Relaxed surfaces of BaLa3Y2HfScO12 (P21)

Miller indices refer to the conventional cell with roughly a = 5.8 Å, b = 6.0 Å, c = 16.8 Å, beta = 89.8°. A slab's termination, or an adsorbate's site, needn't be the most stable one. Unless it was free, the lattice is the bulk crystal's, which may come from another functional.

A (001) slab (2 Ba, 2 Hf, 6 La, 24 O, 2 Sc and 4 Y atoms), relaxed in r2SCAN with the first 18 atoms held:
40
Lattice="5.8369 0 0 0 5.9707 0 0 0 30.7525" pbc="T T F"
O 5.043 2.728 12.237
La 4.385 0.251 12.267
La 1.557 3.276 12.264
O 0.864 5.697 12.349
O 2.599 1.761 13.829
O 3.219 4.815 13.835
Sc 1.527 5.968 14.337
Y 4.402 2.969 14.366
O 5.63 1.129 14.827
O 0.397 4.201 14.857
O 2.212 0.281 16.334
La 1.425 2.69 16.41
La 4.527 5.675 16.414
O 3.741 3.266 16.49
O 5.556 1.216 17.967
O 0.323 4.114 17.997
Sc 4.426 2.983 18.487
Y 1.55 5.955 18.458
O 1.846 0.154 7.99
Ba 1.561 2.778 8.074
Ba 4.365 5.782 8.064
O 4.112 3.103 8.17
O 5.415 1.125 9.963
O 0.396 4.003 9.981
Hf 4.473 2.963 10.17
Y 1.473 5.968 10.155
O 2.721 1.845 10.632
O 3.332 4.695 10.642
O 2.763 1.795 19.019
O 3.324 4.722 19
O 5.08 2.769 20.525
La 4.318 0.286 20.61
La 1.642 3.197 20.633
O 0.899 5.766 20.583
O 2.756 1.573 22.096
O 3.133 4.691 22.051
Hf 1.393 5.957 22.473
Y 4.571 3.022 22.631
O 5.645 1.098 22.813
O 0.527 4.184 22.853

A (100) slab (4 Ba, 4 Hf, 12 La, 48 O, 4 Sc and 8 Y atoms), relaxed in r2SCAN:
80
Lattice="5.9707 0 0 0 16.7804 0 0 0 26.9547" pbc="T T F"
O 3.865 10.621 8.08
O 3.998 6.054 8.257
O 3.734 2.018 8.352
O 0.432 4.27 8.42
O 4.009 14.912 8.356
Ba 2.893 8.338 8.864
O 5.753 12.707 8.888
La 2.763 4.14 8.967
Y 5.809 10.527 8.988
La 3.285 12.652 9.011
O 0.084 8.146 9.091
La 2.821 16.741 9.052
Y 5.755 2.201 9.184
Hf 5.763 6.09 9.167
Sc 5.827 14.723 9.271
O 0.32 0.041 9.382
O 1.789 14.36 10.121
O 1.626 5.852 10.324
O 1.743 10.937 10.295
O 1.677 2.662 10.503
O 4.735 10.9 10.842
O 4.868 5.733 10.882
O 4.831 2.584 11.064
O 5.017 14.455 11.055
O 3.305 0.126 11.285
O 3.1 8.465 11.526
La 0.308 12.546 11.808
Ba 5.904 8.363 11.956
Hf 2.991 10.475 11.957
Y 2.985 14.77 11.964
La 5.71 0.046 12.127
Sc 3.007 2.132 12.054
La 0.347 4.156 12.125
Y 3.009 6.256 12.072
O 2.78 12.59 12.442
O 2.764 4.094 12.786
O 1.28 10.262 13.083
O 1.278 1.533 13.187
O 1.16 6.504 13.305
O 1.247 15.324 13.263
O 4.145 10.316 13.65
O 4.232 1.496 13.692
O 4.264 15.288 13.768
O 4.265 6.558 13.872
O 5.749 12.727 14.169
O 5.766 4.231 14.512
La 3.332 12.665 14.83
La 2.725 16.775 14.828
Y 0.024 10.564 14.882
Sc 0.021 14.689 14.901
Y 0 2.051 14.991
Hf 0.006 6.345 14.998
Ba 2.918 8.458 14.999
La 3.293 4.275 15.147
O 0.115 8.355 15.428
O 0.319 16.695 15.67
O 2.032 2.366 15.9
O 1.846 14.236 15.891
O 1.749 5.92 16.112
O 1.883 11.088 16.072
O 4.662 14.159 16.452
O 4.611 10.969 16.631
O 4.728 5.884 16.66
O 4.774 2.46 16.834
O 3.306 -0.001 17.573
Sc 2.842 2.098 17.684
Hf 2.778 10.73 17.788
Y 2.77 14.62 17.77
La 5.806 0.079 17.903
La 0.299 4.169 17.943
O 3.069 8.675 17.864
Y 2.823 6.294 17.967
La 5.748 12.681 17.988
O 2.767 4.113 18.067
Ba 5.878 8.483 18.09
O 3.417 12.55 18.535
O 1.023 1.909 18.598
O 0.748 14.802 18.603
O 1.012 10.767 18.697
O 0.879 6.199 18.874

A (010) slab (4 Ba, 4 Hf, 12 La, 48 O, 4 Sc and 8 Y atoms), relaxed in r2SCAN with the first 32 atoms held:
80
Lattice="5.8369 0 0 -0.0578 16.7803 0 0 0 27.3051" pbc="T T F"
La 4.469 -0.002 11.923
O 0.806 4.063 11.944
O 0.794 12.605 11.961
Ba 4.393 8.39 12.058
Sc 1.469 2.075 12.216
Y 1.424 6.237 12.222
Hf 1.382 10.561 12.199
Y 1.435 14.734 12.202
O 1.745 8.512 12.266
O 2.154 0.078 12.499
La 4.327 4.145 12.469
La 4.279 12.632 12.509
O 5.572 1.585 13.347
O 5.525 10.358 13.313
O 5.429 6.441 13.404
O 5.44 15.226 13.434
O 2.573 11.064 13.871
O 2.541 2.583 13.98
O 2.712 5.721 13.996
O 2.618 14.203 14.048
La 1.367 0.002 14.908
O 4.986 4.175 14.946
O 4.973 12.717 14.93
Ba 1.386 8.39 15.043
Y 4.345 2.046 15.188
Hf 4.397 6.219 15.184
Y 4.355 10.543 15.208
Sc 4.31 14.705 15.201
O 4.034 8.268 15.251
La 1.5 4.148 15.494
La 1.452 12.635 15.454
O 3.625 16.702 15.484
O 2.289 10.817 8.317
O 2.249 2.167 8.378
O 2.52 5.894 8.373
O 2.368 14.57 8.482
O 4.952 4.258 8.929
Ba 1.406 8.376 8.866
O 4.897 12.717 9.024
La 1.508 16.742 9.055
Y 4.232 2.162 9.244
O 4.152 8.243 9.184
Hf 4.227 6.175 9.345
Y 4.203 10.604 9.254
La 1.405 4.157 9.433
La 1.374 12.591 9.372
Sc 4.162 14.607 9.383
O 3.808 16.74 9.464
O 0.253 6.428 10.305
O 0.163 15.233 10.395
O 0.268 1.564 10.491
O 0.278 10.284 10.468
O 3.302 5.788 11.048
O 3.218 2.55 11.109
O 3.128 11.033 11.103
O 3.332 14.317 11.162
O 0.391 1.619 16.334
O 0.264 6.404 16.337
O 0.25 15.135 16.32
O 0.368 10.369 16.37
O 3.174 5.754 16.871
O 3.153 14.17 16.947
O 3.154 2.505 17.066
O 3.093 10.963 17.111
La 4.366 0.038 17.971
O 1.025 4.053 17.974
O 1.011 12.609 18.011
Sc 1.329 1.966 18.052
Hf 1.246 10.491 18.084
Y 1.294 6.272 18.197
Ba 4.334 8.351 18.189
Y 1.313 14.837 18.156
La 4.533 4.06 18.346
O 1.698 8.51 18.297
La 4.474 12.694 18.325
O 2.108 0.099 18.459
O 5.361 1.887 18.98
O 5.143 14.821 19.04
O 5.406 10.582 19.124
O 5.224 6.109 19.168

A (114) slab (8 Ba, 8 Hf, 24 La, 96 O, 8 Sc and 16 Y atoms), relaxed in r2SCAN with the first 63 atoms held:
160
Lattice="8.3498 0 0 -0.4187 23.6418 0 0 0 27.5039" pbc="T T F"
O 5.362 3.991 11.796
O 0.731 21.909 12.002
Ba 5.28 0.897 12.146
La 0.704 12.716 12.149
La 5.008 12.807 12.054
O 5.072 20.843 12.08
Ba 1.043 0.852 12.191
O 5.273 9.028 12.205
Y 2.985 15.529 12.217
Sc 7.2 15.565 12.223
Y 2.903 21.434 12.218
Hf 7.1 21.46 12.166
Y 3.236 3.795 12.282
Hf 7.357 3.792 12.311
Y 3.126 9.718 12.264
Sc 7.281 9.669 12.271
O 0.952 10.334 12.298
La 5.296 18.378 12.331
La 5.464 6.636 12.39
La 1.029 18.349 12.356
La 1.254 6.569 12.453
O 1.035 3.925 12.89
O 0.86 15.597 12.911
O 7.463 19.68 13.246
O 7.793 7.901 13.333
O 6.796 13.787 13.319
O 3.261 17.483 13.272
O 3.47 5.786 13.362
O 6.969 2.245 13.58
O 3.801 11.413 13.571
O 3.159 23.189 13.679
O 6.542 16.776 13.825
O 6.894 22.699 13.827
O 6.775 5.063 13.932
O 2.468 20.073 13.878
O 3.478 14.402 14.108
O 3.604 2.639 14.18
O 2.727 8.538 14.15
O 7.004 10.602 14.166
O 1.066 12.556 14.515
O 1.282 1.051 14.758
La 0.927 9.866 15.017
O 0.992 17.902 15.043
O 5 18.969 14.965
La 4.974 9.776 15.112
Hf 3.019 18.52 15.128
Ba 0.781 21.598 15.109
Y 7.506 0.854 15.245
O 1.193 6.088 15.167
Sc 3.201 6.729 15.234
Y 7.396 6.778 15.226
Sc 3.12 12.625 15.185
Y 7.255 12.589 15.18
Y 7.173 18.494 15.181
Ba 4.894 21.553 15.153
Hf 3.276 0.852 15.274
O 5.221 7.393 15.26
La 1.216 15.438 15.294
La 5.298 15.409 15.318
La 5.523 3.628 15.416
La 1.384 3.696 15.352
O 5.304 0.985 15.853
O 5.13 12.657 15.874
O 2.981 2.46 8.146
O 7.175 4.788 8.276
O 6.824 22.197 8.307
O 7.14 10.538 8.409
O 2.748 14.512 8.46
O 6.876 16.266 8.466
O 2.938 20.468 8.458
O 3.257 8.829 8.578
O 1.117 6.97 8.789
O 0.922 18.137 8.759
Ba 1.035 3.823 9.04
Ba 5.149 3.722 9.116
La 0.873 15.735 9.136
O 1.29 0.192 9.23
Y 7.394 0.493 9.177
O 5.262 0.985 9.17
La 4.821 15.59 9.243
Hf 3.225 0.943 9.309
Y 7.362 6.57 9.323
La 0.936 9.665 9.292
Y 7.217 12.507 9.292
Y 7.144 18.311 9.273
O 1.087 12.02 9.444
Sc 2.819 18.691 9.36
La 5.035 21.317 9.391
La 0.953 21.453 9.38
Hf 3.014 7.034 9.466
La 5.334 9.57 9.542
Sc 2.992 12.762 9.456
O 5.116 13.234 9.47
O 4.925 18.528 9.677
O 5.123 6.975 9.754
O 3.17 22.627 10.32
O 7.546 8.642 10.446
O 2.662 16.736 10.368
O 7.357 20.282 10.376
O 2.795 5.213 10.473
O 3.703 11.009 10.512
O 7.919 14.303 10.618
O 7.696 2.491 10.72
O 3.065 1.981 10.984
O 2.276 19.675 10.99
O 6.625 23.047 10.977
O 2.497 7.981 11.092
O 6.872 11.497 11.194
O 7.463 17.368 11.208
O 7.673 5.637 11.281
O 2.743 13.573 11.259
O 5.155 15.474 11.593
O 2.807 10.814 16.237
O 7.521 14.537 16.219
O 3.338 16.682 16.2
O 7.747 2.808 16.307
O 3.652 4.963 16.303
O 8.109 8.487 16.448
O 7.325 20.331 16.46
O 2.588 22.87 16.463
O 2.379 13.842 16.782
O 2.846 19.787 16.831
O 2.668 2.149 16.904
O 6.8 17.14 17.009
O 6.988 5.528 17.088
O 2.908 7.847 17.102
O 7.622 11.452 17.081
O 7.307 23.333 17.153
O 5.366 9.67 17.759
O 5.217 14.944 17.928
O 5.426 3.219 17.997
La 0.979 6.727 18.046
La 5.251 6.936 17.989
Hf 7.299 15.361 17.985
Sc 7.51 3.632 18.089
O 1.096 4.395 18.101
Sc 7.51 9.504 18.052
Y 3.111 9.839 18.139
O 0.862 15.889 18.092
Hf 7.206 21.344 18.143
Y 3.345 4 18.218
La 5.434 12.497 18.179
Y 3.105 15.685 18.168
Ba 5.041 18.705 18.201
Y 2.953 21.783 18.24
O 5.184 21.771 18.177
La 1.285 0.725 18.282
La 5.644 0.828 18.266
La 1.101 12.456 18.266
Ba 0.944 18.524 18.368
O 0.781 21.873 18.62
O 1.013 10.066 18.701
O 7.385 7.72 18.953
O 3.387 11.891 18.973
O 7.47 13.633 19.019
O 3.534 0.155 19.089
O 7.744 1.881 19.064
O 3.638 5.901 19.118
O 3.15 17.472 19.197
O 7.157 19.759 19.246
